Relaxed structures from a DFT study of the gas-phase addition MoO2Cl2 + H2O → MoO(OH)2Cl2

They can include metastable forms and fragments. Learned potentials proposed many of the starting structures.

A free molecule (2 Cl, 2 H, 1 Mo and 3 O atoms, singlet), relaxed in ωB97X-D3(BJ):
8
pbc="F F F"
Mo 0.169 -0.397 -0.016
Cl -0.361 1.607 1.154
Cl -0.091 -1.223 -2.108
O 1.599 0.673 -0.506
H 1.594 1.639 -0.503
O -1.594 -0.727 0.445
H -2.251 -0.047 0.641
O 0.934 -1.525 0.893

The reactants' complex (2 Cl, 2 H, 1 Mo and 3 O atoms, singlet), relaxed in ωB97X-D3(BJ):
8
pbc="F F F"
Mo -0.171 -0.859 0.409
Cl 1.008 0.386 1.934
Cl 0.387 -1.258 -1.781
O 0.113 -2.369 1.03
O -1.8 -0.644 0.586
O -0.119 1.36 -0.582
H 0.175 1.379 -1.503
H 0.408 2.005 -0.092
